Relaxed structures from a DFT study of CH3NC(CH2)NCH3 adsorbed on Ru(10-11)

They can include metastable forms and reference structures, such as a clean host or a free molecule. Learned potentials proposed many of the starting structures, and made any amorphous part.

A slab (C4H8N2Ru56), relaxed in rev-vdW-DF2 with the first 28 atoms held:
70
Lattice="9.7555 0 0 -4.8777 9.4871 0 0 0 22.5" pbc="T T F"
Ru 3.493 0 6
Ru 8.371 1.355 6
Ru 3.493 2.711 6
Ru -1.385 4.066 6
Ru 3.493 5.421 6
Ru -1.385 6.777 6
Ru 3.493 8.132 6
Ru 0.866 0 6.343
Ru 5.743 1.355 6.343
Ru 0.866 2.711 6.343
Ru 5.744 4.066 6.343
Ru 0.866 5.421 6.343
Ru 5.744 6.777 6.343
Ru 0.866 8.132 6.343
Ru 7.241 0 8.058
Ru 2.363 1.355 8.058
Ru 7.241 2.711 8.058
Ru 2.363 4.066 8.058
Ru -2.515 5.421 8.058
Ru 2.363 6.777 8.058
Ru -2.515 8.132 8.058
Ru 4.614 0 8.401
Ru -0.264 1.355 8.401
Ru 4.614 2.711 8.401
Ru -0.264 4.066 8.401
Ru 4.614 5.421 8.401
Ru -0.264 6.777 8.401
Ru 4.614 8.132 8.401
Ru 6.106 1.365 10.149
Ru 1.223 2.731 10.126
Ru 1.224 5.415 10.125
Ru 6.105 6.78 10.149
Ru 1.216 0.017 10.151
Ru 6.117 4.073 10.174
Ru 1.213 8.13 10.151
Ru 8.343 0.012 10.482
Ru 3.469 1.358 10.477
Ru 8.349 2.717 10.484
Ru 3.469 4.073 10.469
Ru -1.408 5.425 10.486
Ru 3.47 6.787 10.479
Ru -1.418 8.13 10.482
Ru 0.162 1.39 12.146
Ru 4.979 2.67 12.142
Ru 4.978 5.472 12.141
Ru 0.167 6.754 12.146
Ru 5.002 8.161 12.129
Ru 0.125 9.467 12.126
Ru 0.161 4.069 12.154
Ru 7.249 1.314 12.424
Ru -2.507 6.827 12.422
Ru 2.332 8.156 12.418
Ru -2.545 9.475 12.416
Ru 7.246 4.07 12.544
Ru 2.342 2.71 12.568
Ru 2.347 5.436 12.563
N 3.976 2.853 13.945
N 3.981 5.279 13.945
C 4.708 4.064 14.052
C 6.124 4.064 14.467
H 3.635 0.948 14.749
H 3.621 7.174 14.759
H 6.459 3.157 14.982
H 6.457 4.968 14.99
C 4.063 1.908 15.071
C 4.067 6.22 15.073
H 5.104 1.733 15.383
H 5.108 6.41 15.373
H 3.482 2.298 15.924
H 3.501 5.818 15.931

A slab (C4H8N2Ru56), relaxed in rev-vdW-DF2 with the first 28 atoms held:
70
Lattice="9.7555 0 0 -4.8777 9.4871 0 0 0 22.5" pbc="T T F"
Ru 3.493 0 6
Ru 8.371 1.355 6
Ru 3.493 2.711 6
Ru -1.385 4.066 6
Ru 3.493 5.421 6
Ru -1.385 6.777 6
Ru 3.493 8.132 6
Ru 0.866 0 6.343
Ru 5.743 1.355 6.343
Ru 0.866 2.711 6.343
Ru 5.744 4.066 6.343
Ru 0.866 5.421 6.343
Ru 5.744 6.777 6.343
Ru 0.866 8.132 6.343
Ru 7.241 0 8.058
Ru 2.363 1.355 8.058
Ru 7.241 2.711 8.058
Ru 2.363 4.066 8.058
Ru -2.515 5.421 8.058
Ru 2.363 6.777 8.058
Ru -2.515 8.132 8.058
Ru 4.614 0 8.401
Ru -0.264 1.355 8.401
Ru 4.614 2.711 8.401
Ru -0.264 4.066 8.401
Ru 4.614 5.421 8.401
Ru -0.264 6.777 8.401
Ru 4.614 8.132 8.401
Ru 1.231 2.732 10.14
Ru 6.082 4.067 10.15
Ru 1.219 5.434 10.147
Ru 6.121 6.776 10.136
Ru -3.644 9.485 10.142
Ru 6.111 1.353 10.167
Ru 1.218 8.147 10.153
Ru 8.357 0.003 10.472
Ru 3.471 1.362 10.485
Ru 8.352 2.716 10.478
Ru 3.473 4.066 10.484
Ru -1.409 5.427 10.491
Ru 3.478 6.8 10.487
Ru -1.42 8.135 10.484
Ru 4.954 0.003 12.133
Ru 0.148 1.401 12.089
Ru 5.04 2.69 12.142
Ru 0.122 4.1 12.138
Ru 5.008 5.397 12.127
Ru 0.158 6.802 12.139
Ru 5.005 8.049 12.2
Ru 2.384 2.8 12.416
Ru 7.222 4.06 12.422
Ru 2.336 5.439 12.419
Ru -2.495 6.727 12.438
Ru 2.314 0.055 12.52
Ru 7.28 1.391 12.527
Ru 2.334 8.115 12.509
N 0.7 0.685 13.919
C 4.573 9.139 13.975
N 3.148 9.467 13.95
C 5.003 7.826 14.374
H 4.259 7.106 14.723
H -3.766 7.741 14.841
H 1.703 2.232 14.944
C 0.909 1.489 15.129
H 6.299 0.138 15.153
C 7.381 0.006 15.282
H -0.01 2.032 15.405
H 2.691 8.549 15.821
H 7.774 0.841 15.886
H 1.221 0.837 15.964

A slab (C4H8N2Ru56), relaxed in rev-vdW-DF2 with the first 28 atoms held:
70
Lattice="9.7555 0 0 -4.8777 9.4871 0 0 0 22.5" pbc="T T F"
Ru 3.493 0 6
Ru 8.371 1.355 6
Ru 3.493 2.711 6
Ru -1.385 4.066 6
Ru 3.493 5.421 6
Ru -1.385 6.777 6
Ru 3.493 8.132 6
Ru 0.866 0 6.343
Ru 5.743 1.355 6.343
Ru 0.866 2.711 6.343
Ru 5.744 4.066 6.343
Ru 0.866 5.421 6.343
Ru 5.744 6.777 6.343
Ru 0.866 8.132 6.343
Ru 7.241 0 8.058
Ru 2.363 1.355 8.058
Ru 7.241 2.711 8.058
Ru 2.363 4.066 8.058
Ru -2.515 5.421 8.058
Ru 2.363 6.777 8.058
Ru -2.515 8.132 8.058
Ru 4.614 0 8.401
Ru -0.264 1.355 8.401
Ru 4.614 2.711 8.401
Ru -0.264 4.066 8.401
Ru 4.614 5.421 8.401
Ru -0.264 6.777 8.401
Ru 4.614 8.132 8.401
Ru 6.108 1.357 10.143
Ru 1.221 2.727 10.12
Ru 1.214 5.417 10.102
Ru 1.217 8.132 10.149
Ru 1.218 0.018 10.151
Ru 6.108 4.068 10.167
Ru 6.1 6.786 10.15
Ru 8.345 0.01 10.487
Ru 3.48 1.367 10.485
Ru 8.347 2.713 10.494
Ru 3.471 4.086 10.488
Ru -1.4 5.428 10.482
Ru 3.47 6.763 10.515
Ru -1.419 8.132 10.48
Ru 0.179 1.378 12.15
Ru 4.993 2.695 12.148
Ru 0.192 4.072 12.126
Ru 0.173 6.768 12.131
Ru 5.013 8.159 12.138
Ru 0.135 9.475 12.136
Ru 5.053 5.398 12.183
Ru 7.245 1.341 12.424
Ru -2.488 6.838 12.418
Ru 2.34 8.168 12.421
Ru -2.529 9.484 12.421
Ru 2.366 2.702 12.547
Ru 7.287 4.039 12.46
Ru 2.333 5.463 12.607
N 3.951 3.153 13.889
C 4.178 4.566 14.136
C 5.549 5.021 14.275
H 6.287 4.222 14.518
N 3.066 5.313 14.468
H 5.738 5.941 14.835
H 3.882 1.301 14.89
H 3.852 7.268 14.853
C 4.017 2.363 15.134
C 3.224 6.48 15.323
H 2.232 6.907 15.517
H 4.999 2.496 15.621
H 3.222 2.69 15.827
H 3.684 6.186 16.284

A slab (C4H8N2Ru56), relaxed in rev-vdW-DF2 with the first 28 atoms held:
70
Lattice="9.7555 0 0 -4.8777 9.4871 0 0 0 22.5" pbc="T T F"
Ru 3.493 0 6
Ru 8.371 1.355 6
Ru 3.493 2.711 6
Ru -1.385 4.066 6
Ru 3.493 5.421 6
Ru -1.385 6.777 6
Ru 3.493 8.132 6
Ru 0.866 0 6.343
Ru 5.743 1.355 6.343
Ru 0.866 2.711 6.343
Ru 5.744 4.066 6.343
Ru 0.866 5.421 6.343
Ru 5.744 6.777 6.343
Ru 0.866 8.132 6.343
Ru 7.241 0 8.058
Ru 2.363 1.355 8.058
Ru 7.241 2.711 8.058
Ru 2.363 4.066 8.058
Ru -2.515 5.421 8.058
Ru 2.363 6.777 8.058
Ru -2.515 8.132 8.058
Ru 4.614 0 8.401
Ru -0.264 1.355 8.401
Ru 4.614 2.711 8.401
Ru -0.264 4.066 8.401
Ru 4.614 5.421 8.401
Ru -0.264 6.777 8.401
Ru 4.614 8.132 8.401
Ru 1.214 0.002 10.15
Ru 6.105 4.073 10.143
Ru 6.094 1.366 10.15
Ru 1.224 2.723 10.162
Ru 1.214 5.432 10.151
Ru 6.114 6.781 10.15
Ru 1.218 8.133 10.155
Ru 8.345 0.005 10.482
Ru 3.466 1.361 10.482
Ru -1.391 2.733 10.493
Ru 3.459 4.073 10.475
Ru -1.373 5.425 10.493
Ru 3.468 6.786 10.469
Ru -1.386 8.118 10.501
Ru 5.007 0.035 12.142
Ru 0.132 1.342 12.138
Ru 5.019 2.72 12.133
Ru 4.991 5.428 12.117
Ru 5.021 8.127 12.133
Ru 0.127 4.035 12.221
Ru 0.138 6.793 12.219
Ru 7.218 1.372 12.421
Ru 2.387 2.676 12.433
Ru 2.429 5.426 12.424
Ru 2.386 8.187 12.418
Ru -2.537 9.484 12.419
Ru 7.194 4.012 12.483
Ru -2.544 6.839 12.494
N -1.985 5.408 13.929
C -0.552 5.33 14.123
N 0.09 6.539 14.275
C 0.023 4.038 14.402
H 2.144 5.846 14.537
H -0.667 3.258 14.735
H 0.994 4.006 14.902
H 5.974 5.537 15.031
C 1.348 6.53 14.98
H 1.774 7.547 14.986
C -2.703 5.478 15.222
H 7.267 4.577 15.823
H -2.375 6.371 15.78
H 1.218 6.184 16.022

A slab (C4H8N2Ru56), relaxed in rev-vdW-DF2 with the first 28 atoms held:
70
Lattice="9.7555 0 0 -4.8777 9.4871 0 0 0 22.5" pbc="T T F"
Ru 3.493 0 6
Ru 8.371 1.355 6
Ru 3.493 2.711 6
Ru -1.385 4.066 6
Ru 3.493 5.421 6
Ru -1.385 6.777 6
Ru 3.493 8.132 6
Ru 0.866 0 6.343
Ru 5.743 1.355 6.343
Ru 0.866 2.711 6.343
Ru 5.744 4.066 6.343
Ru 0.866 5.421 6.343
Ru 5.744 6.777 6.343
Ru 0.866 8.132 6.343
Ru 7.241 0 8.058
Ru 2.363 1.355 8.058
Ru 7.241 2.711 8.058
Ru 2.363 4.066 8.058
Ru -2.515 5.421 8.058
Ru 2.363 6.777 8.058
Ru -2.515 8.132 8.058
Ru 4.614 0 8.401
Ru -0.264 1.355 8.401
Ru 4.614 2.711 8.401
Ru -0.264 4.066 8.401
Ru 4.614 5.421 8.401
Ru -0.264 6.777 8.401
Ru 4.614 8.132 8.401
Ru 1.219 0.006 10.145
Ru 1.212 2.728 10.101
Ru 6.108 6.774 10.148
Ru 6.093 1.374 10.155
Ru 6.1 4.066 10.161
Ru 1.249 5.423 10.159
Ru 1.217 8.125 10.15
Ru 8.334 0.007 10.48
Ru 3.474 1.377 10.493
Ru 8.349 2.712 10.481
Ru 3.472 4.064 10.493
Ru -1.393 5.423 10.482
Ru 3.48 6.787 10.479
Ru -1.405 8.136 10.472
Ru 0.14 1.352 12.133
Ru 0.14 4.06 12.137
Ru 5.01 8.154 12.115
Ru 0.134 9.484 12.137
Ru 4.978 2.744 12.237
Ru 5.052 5.444 12.176
Ru 0.14 6.778 12.151
Ru 7.225 1.366 12.425
Ru 7.268 4.058 12.441
Ru -2.491 6.801 12.425
Ru 2.323 8.166 12.419
Ru -2.536 9.456 12.41
Ru 2.318 2.607 12.481
Ru 2.371 5.452 12.665
N 3.717 3.076 13.952
N 4.086 5.506 13.983
C 3.261 4.401 14.244
H 4.506 7.486 14.569
C 1.941 4.713 14.726
H 4.15 1.22 14.841
H 1.249 3.886 14.897
C 4.322 6.503 15.032
C 3.903 2.242 15.156
H 1.771 5.589 15.354
H 5.223 6.212 15.598
H 3.47 6.585 15.723
H 2.985 2.223 15.767
H 4.734 2.642 15.762
